Relaxed structures from a DFT study of interstitial F at the Σ3 (112)[1-10] symmetric tilt grain boundary in CsCl-type IrAl

They can include metastable forms and reference structures, such as a clean host or a free molecule. Learned potentials proposed many of the starting structures, and made any amorphous part.

A slab (Al80FIr80), relaxed in r2SCAN with the first 24 atoms held:
161
Lattice="8.4672 5.1851 0 -8.4672 5.1851 0 0 0 36.31" pbc="T T F"
Al -0.002 0.932 17.431
Ir -4.236 3.514 17.407
Ir -0.002 3.514 17.407
Ir 4.231 3.514 17.407
Al -4.236 6.117 17.431
Al -0.002 6.117 17.431
Al 4.231 6.117 17.431
Ir -0.002 8.699 17.407
Ir -2.119 1.817 18.763
Ir 2.114 1.817 18.763
Al -6.353 4.407 18.77
Al -2.119 4.407 18.77
Al 2.114 4.407 18.77
Al 6.348 4.407 18.77
Ir -2.119 7.002 18.763
Ir 2.114 7.002 18.763
Al -0.002 0.924 20.101
Ir -4.236 3.503 20.126
Ir -0.002 3.503 20.126
Ir 4.231 3.503 20.126
Al -4.236 6.109 20.101
Al -0.002 6.109 20.101
Al 4.231 6.109 20.101
Ir -0.002 8.688 20.126
F -6.361 5.28 4.858
Al -6.353 6.076 6.348
Al -2.138 5.963 6.5
Al 2.116 5.959 6.488
Al 6.37 5.964 6.5
Ir 2.116 8.418 6.617
Ir -2.132 3.368 6.656
Ir 2.115 3.425 6.669
Ir -2.106 8.553 6.656
Al -4.26 4.277 7.536
Al -0.02 4.288 7.528
Al 4.247 4.288 7.529
Al 0.02 9.463 7.534
Ir 0.014 1.646 7.662
Ir -4.252 6.83 7.662
Ir -0.019 6.83 7.703
Ir 4.25 6.83 7.704
Al -2.109 2.569 8.923
Al 2.113 2.574 8.921
Ir -6.355 5.176 8.904
Al -2.133 7.754 8.923
Al 2.113 7.751 8.908
Ir -2.128 5.169 8.968
Ir 2.112 5.172 8.98
Ir 6.353 5.169 8.967
Al 0.006 0.872 10.062
Al -4.248 6.057 10.062
Al -0.006 6.054 10.084
Al 4.231 6.054 10.084
Ir -4.237 3.47 10.152
Ir -0.005 3.47 10.16
Ir 4.229 3.469 10.16
Ir -0.005 8.655 10.152
Al -6.354 4.34 11.318
Al -2.121 4.33 11.35
Al 6.348 4.33 11.349
Ir -2.121 1.736 11.374
Ir 2.112 1.737 11.371
Al 2.113 4.334 11.354
Ir -2.122 6.921 11.375
Ir 2.112 6.929 11.374
Ir -0.002 0.029 12.583
Al -4.238 2.619 12.554
Al -0.003 2.617 12.555
Al 4.23 2.617 12.555
Ir -4.24 5.214 12.583
Ir -0.005 5.214 12.59
Ir 4.229 5.214 12.591
Al -0.003 7.804 12.554
Ir -2.121 3.487 13.798
Ir 2.113 3.488 13.802
Al -6.354 6.076 13.799
Al -2.122 6.076 13.802
Al 2.113 6.079 13.802
Al 6.348 6.076 13.802
Ir -2.12 8.672 13.799
Ir 2.113 8.675 13.793
Ir -0.003 1.769 14.999
Al -4.238 4.362 15.016
Al -0.004 4.363 15.019
Al 4.23 4.363 15.019
Ir -4.237 6.955 14.999
Ir -0.004 6.955 14.999
Ir 4.23 6.956 15
Al -0.002 9.547 15.016
Ir -6.353 5.231 16.247
Ir -2.12 5.23 16.248
Ir 2.114 5.232 16.25
Ir 6.348 5.231 16.249
Al -2.12 2.633 16.271
Al 2.114 2.633 16.272
Al -2.119 7.818 16.271
Al 2.114 7.819 16.268
Al -2.119 2.627 21.269
Al 2.114 2.627 21.269
Ir -6.353 5.228 21.278
Ir -2.12 5.228 21.278
Ir 2.114 5.228 21.278
Ir 6.348 5.228 21.278
Al -2.119 7.812 21.269
Al 2.114 7.812 21.269
Ir -0.004 1.754 22.534
Al -4.237 4.35 22.512
Al -0.004 4.35 22.512
Al 4.23 4.35 22.512
Ir -4.237 6.939 22.534
Ir -0.003 6.939 22.534
Ir 4.23 6.939 22.534
Al -0.004 9.535 22.512
Ir -2.121 3.487 23.723
Ir 2.112 3.487 23.723
Al -6.354 6.07 23.748
Al -2.12 6.07 23.748
Al 2.113 6.07 23.748
Al 6.347 6.07 23.748
Ir -2.121 8.672 23.723
Ir 2.112 8.672 23.723
Ir -4.238 5.186 24.944
Ir -0.004 5.186 24.944
Ir 4.229 5.186 24.944
Ir 8.463 5.186 24.944
Al -4.237 2.6 24.966
Al -0.003 2.6 24.966
Al 4.23 2.6 24.966
Al -0.003 7.785 24.966
Ir -2.121 1.741 26.157
Ir 2.113 1.741 26.157
Al -6.354 4.329 26.24
Al -2.12 4.329 26.24
Al 2.113 4.329 26.24
Al 6.347 4.329 26.24
Ir -2.121 6.926 26.157
Ir 2.113 6.926 26.157
Al -0.003 0.839 27.388
Ir -4.237 3.436 27.351
Ir -0.004 3.436 27.351
Ir 4.23 3.436 27.351
Al -4.236 6.024 27.388
Al -0.003 6.024 27.388
Al 4.231 6.024 27.388
Ir -0.004 8.621 27.351
Ir -6.35 5.107 28.639
Ir -2.117 5.107 28.639
Ir 2.117 5.107 28.639
Ir 6.351 5.107 28.639
Al -2.119 2.563 28.804
Al 2.115 2.563 28.804
Al -2.119 7.748 28.804
Al 2.115 7.748 28.804
Ir -0.001 1.633 29.66
Ir -4.234 6.819 29.66
Ir -0.001 6.819 29.66
Ir 4.233 6.819 29.66
Al -4.233 4.229 29.813
Al 0.001 4.229 29.813
Al 4.234 4.229 29.813
Al 0.001 9.414 29.813

A slab (Al80FIr80), relaxed in r2SCAN with the first 24 atoms held:
161
Lattice="8.4672 5.1851 0 -8.4672 5.1851 0 0 0 36.31" pbc="T T F"
Al -0.002 0.932 17.431
Ir -4.236 3.514 17.407
Ir -0.002 3.514 17.407
Ir 4.231 3.514 17.407
Al -4.236 6.117 17.431
Al -0.002 6.117 17.431
Al 4.231 6.117 17.431
Ir -0.002 8.699 17.407
Ir -2.119 1.817 18.763
Ir 2.114 1.817 18.763
Al -6.353 4.407 18.77
Al -2.119 4.407 18.77
Al 2.114 4.407 18.77
Al 6.348 4.407 18.77
Ir -2.119 7.002 18.763
Ir 2.114 7.002 18.763
Al -0.002 0.924 20.101
Ir -4.236 3.503 20.126
Ir -0.002 3.503 20.126
Ir 4.231 3.503 20.126
Al -4.236 6.109 20.101
Al -0.002 6.109 20.101
Al 4.231 6.109 20.101
Ir -0.002 8.688 20.126
Al -6.35 5.966 6.5
Al -2.117 5.966 6.5
Al 2.117 5.966 6.5
Al 6.35 5.966 6.5
Ir -2.118 3.37 6.652
Ir 2.115 3.37 6.652
Ir -2.118 8.555 6.652
Ir 2.115 8.555 6.652
Al -4.236 4.299 7.505
Al -0.003 4.299 7.505
Al 4.231 4.299 7.505
Al -0.003 9.484 7.505
Ir 0 1.658 7.676
Ir -4.234 6.843 7.676
Ir 0 6.843 7.676
Ir 4.233 6.843 7.676
Al -2.12 2.575 8.923
Al 2.114 2.575 8.923
Al -2.12 7.76 8.923
Al 2.114 7.76 8.923
Ir -6.355 5.171 8.963
Ir -2.121 5.171 8.963
Ir 2.113 5.171 8.963
Ir 6.346 5.171 8.963
Al -0.004 0.876 10.071
Al -4.237 6.061 10.071
Al -0.004 6.061 10.071
Al 4.23 6.061 10.071
Ir -4.238 3.475 10.155
Ir -0.005 3.475 10.155
Ir 4.229 3.475 10.155
Ir -0.005 8.66 10.155
Al -6.354 4.333 11.349
Al -2.12 4.333 11.349
Al 2.113 4.333 11.349
Al 6.347 4.333 11.349
Ir -2.121 1.738 11.372
Ir 2.112 1.738 11.372
Ir -2.121 6.923 11.372
Ir 2.112 6.923 11.372
Ir -0.005 0.031 12.587
Al -4.237 2.62 12.553
Al -0.004 2.62 12.553
Al 4.23 2.62 12.553
Ir -4.238 5.216 12.587
Ir -0.005 5.216 12.587
Ir 4.229 5.216 12.587
Al -0.004 7.805 12.553
Ir -2.121 3.487 13.798
Ir 2.113 3.487 13.798
Al -6.354 6.077 13.802
Al -2.12 6.077 13.802
Al 2.113 6.077 13.802
Al 6.347 6.077 13.802
Ir -2.121 8.672 13.798
Ir 2.113 8.672 13.797
Ir -0.004 1.771 14.999
Al -4.237 4.363 15.018
Al -0.003 4.363 15.017
Al 4.23 4.363 15.018
Ir -4.237 6.956 14.999
Ir -0.004 6.955 14.999
Ir 4.23 6.956 14.999
Al -0.004 9.548 15.018
Ir -6.353 5.231 16.248
Ir -2.12 5.231 16.248
Ir 2.114 5.231 16.248
Ir 6.348 5.231 16.248
Al -2.119 2.633 16.272
Al 2.114 2.633 16.271
Al -2.119 7.818 16.272
Al 2.114 7.818 16.271
Al -2.12 2.626 21.269
Al 2.114 2.626 21.269
Ir -6.354 5.227 21.278
Ir -2.119 5.228 21.279
Ir 2.114 5.228 21.279
Ir 6.348 5.227 21.278
Al -2.119 7.811 21.268
Al 2.114 7.811 21.268
Ir -0.004 1.754 22.534
Al -4.237 4.35 22.512
Al -0.004 4.351 22.514
Al 4.23 4.35 22.512
Ir -4.237 6.939 22.533
Ir -0.003 6.938 22.538
Ir 4.23 6.939 22.533
Al -0.004 9.534 22.513
Ir -2.121 3.487 23.722
Ir 2.112 3.487 23.722
Al -6.353 6.07 23.745
Al -2.119 6.069 23.75
Al 6.346 6.069 23.745
Ir -2.121 8.67 23.723
Ir 2.112 8.67 23.722
Al 2.113 6.069 23.75
Ir -0.005 0.002 24.944
Ir -4.238 5.186 24.943
Ir 4.229 5.186 24.943
Al -4.237 2.599 24.964
Al -0.004 2.603 24.971
Al 4.229 2.599 24.964
Ir -0.004 5.183 24.953
Al -0.004 7.785 24.977
Ir -2.121 1.742 26.148
Ir 2.111 1.742 26.147
Al -6.358 4.325 26.226
Al -2.118 4.327 26.241
Al 2.11 4.328 26.241
Al 6.35 4.324 26.227
Ir -2.123 6.925 26.16
Ir 2.114 6.926 26.16
Ir -4.237 3.439 27.344
Ir 4.229 3.438 27.345
Al -0.003 0.837 27.398
Ir -0.003 3.426 27.366
Al -4.24 6.027 27.387
Al -0.003 6.022 27.391
Al 4.234 6.027 27.386
Ir -0.004 8.622 27.358
Ir -6.368 5.112 28.597
Ir -2.122 5.114 28.638
Ir 2.122 5.116 28.639
Ir 6.367 5.11 28.598
Al -2.131 2.575 28.788
Al 2.126 2.577 28.79
Al -2.115 7.762 28.807
Al 2.11 7.763 28.809
Ir -0.001 1.722 29.661
Ir -4.235 6.83 29.654
Ir -0.002 6.821 29.659
Ir 4.233 6.831 29.654
Al -4.257 4.243 29.81
Al 4.256 4.243 29.81
Al 0.001 4.25 29.838
Al 0 9.399 29.913
F -8.463 5.182 31.344

A slab (Al80FIr80), relaxed in r2SCAN with the first 24 atoms held:
161
Lattice="8.4672 5.1851 0 -8.4672 5.1851 0 0 0 36.31" pbc="T T F"
Al -0.002 0.932 17.431
Ir -4.236 3.514 17.407
Ir -0.002 3.514 17.407
Ir 4.231 3.514 17.407
Al -4.236 6.117 17.431
Al -0.002 6.117 17.431
Al 4.231 6.117 17.431
Ir -0.002 8.699 17.407
Ir -2.119 1.817 18.763
Ir 2.114 1.817 18.763
Al -6.353 4.407 18.77
Al -2.119 4.407 18.77
Al 2.114 4.407 18.77
Al 6.348 4.407 18.77
Ir -2.119 7.002 18.763
Ir 2.114 7.002 18.763
Al -0.002 0.924 20.101
Ir -4.236 3.503 20.126
Ir -0.002 3.503 20.126
Ir 4.231 3.503 20.126
Al -4.236 6.109 20.101
Al -0.002 6.109 20.101
Al 4.231 6.109 20.101
Ir -0.002 8.688 20.126
Al -6.35 5.965 6.5
Al -2.116 5.965 6.5
Al 2.117 5.965 6.5
Al 6.351 5.965 6.5
Ir -2.118 3.369 6.652
Ir 2.116 3.369 6.652
Ir -2.118 8.554 6.652
Ir 2.116 8.554 6.652
Al -4.236 4.299 7.505
Al -0.003 4.299 7.505
Al 4.231 4.299 7.505
Al -0.002 9.484 7.505
Ir 0 1.657 7.676
Ir -4.234 6.842 7.676
Ir 0 6.842 7.676
Ir 4.234 6.842 7.676
Al -2.12 2.575 8.923
Al 2.114 2.575 8.923
Al -2.12 7.76 8.923
Al 2.114 7.76 8.923
Ir -6.354 5.171 8.963
Ir -2.121 5.171 8.963
Ir 2.113 5.171 8.963
Ir 6.346 5.171 8.963
Al -0.004 0.876 10.071
Al -4.237 6.061 10.071
Al -0.004 6.061 10.071
Al 4.23 6.061 10.071
Ir -4.238 3.474 10.155
Ir -0.004 3.474 10.155
Ir 4.229 3.474 10.155
Ir -0.004 8.659 10.155
Al -6.354 4.333 11.349
Al -2.12 4.333 11.349
Al 2.114 4.333 11.349
Al 6.347 4.333 11.349
Ir -2.121 1.738 11.372
Ir 2.112 1.738 11.372
Ir -2.121 6.923 11.372
Ir 2.112 6.923 11.372
Ir -0.004 0.031 12.587
Al -4.237 2.62 12.553
Al -0.003 2.62 12.553
Al 4.23 2.62 12.553
Ir -4.238 5.216 12.587
Ir -0.004 5.216 12.587
Ir 4.229 5.216 12.587
Al -0.003 7.805 12.553
Ir -2.12 3.487 13.798
Ir 2.113 3.487 13.798
Al -6.354 6.077 13.802
Al -2.12 6.077 13.802
Al 2.113 6.077 13.802
Al 6.347 6.077 13.802
Ir -2.12 8.672 13.797
Ir 2.113 8.672 13.798
Ir -0.003 1.771 14.999
Al -4.237 4.363 15.018
Al -0.003 4.363 15.017
Al 4.23 4.363 15.018
Ir -4.237 6.956 14.999
Ir -0.003 6.956 14.999
Ir 4.23 6.956 14.999
Al -0.003 9.548 15.018
Ir -6.353 5.231 16.248
Ir -2.12 5.231 16.248
Ir 2.114 5.231 16.248
Ir 6.348 5.231 16.248
Al -2.119 2.633 16.272
Al 2.114 2.633 16.271
Al -2.119 7.818 16.272
Al 2.114 7.818 16.271
Al -2.118 2.626 21.27
Al 2.113 2.626 21.271
Ir -6.353 5.228 21.277
Ir -2.119 5.227 21.278
Ir 2.114 5.227 21.278
Ir 6.348 5.227 21.278
Al -2.12 7.811 21.267
Al 2.114 7.811 21.268
Ir -0.003 1.757 22.537
Al -4.235 4.349 22.512
Al -0.004 4.349 22.514
Al 4.229 4.349 22.512
Ir -4.238 6.938 22.533
Ir -0.003 6.939 22.531
Ir 4.231 6.939 22.533
Al -0.004 9.537 22.512
Ir -2.119 3.485 23.726
Ir 2.11 3.485 23.726
Al -6.354 6.069 23.747
Al -2.12 6.067 23.746
Al 2.113 6.067 23.746
Al 6.348 6.069 23.747
Ir -2.121 8.67 23.719
Ir 2.112 8.671 23.719
Ir -0.004 0.007 24.941
Ir -4.237 5.184 24.941
Ir -0.004 5.186 24.945
Ir 4.228 5.185 24.941
Al -4.236 2.597 24.965
Al -0.004 2.606 24.995
Al 4.229 2.597 24.965
Al -0.004 7.786 24.961
Ir -2.122 1.737 26.159
Ir 2.114 1.737 26.159
Al -6.353 4.321 26.227
Al -2.111 4.325 26.248
Al 2.103 4.325 26.248
Al 6.345 4.322 26.227
Ir -2.121 6.921 26.152
Ir 2.113 6.921 26.151
Ir -4.231 3.433 27.346
Ir 4.223 3.434 27.346
Ir -0.004 8.622 27.334
Al -0.003 0.83 27.4
Ir -0.004 3.442 27.407
Al -4.225 6.019 27.388
Al -0.004 6.023 27.39
Al 4.218 6.019 27.388
Ir -6.334 5.095 28.609
Ir 6.332 5.096 28.61
Ir -2.103 5.096 28.651
Ir 2.1 5.096 28.652
Al -2.097 2.543 28.775
Al 2.092 2.543 28.773
Al -2.135 7.739 28.782
Al 2.13 7.739 28.78
Ir -0.001 6.872 29.642
Ir 0.001 1.502 29.688
Ir -4.248 6.818 29.655
Ir 4.244 6.818 29.654
Al -4.215 4.228 29.811
Al 4.214 4.228 29.811
Al -0.001 9.41 29.823
Al -0.002 4.335 29.964
F -0.012 3.557 31.463
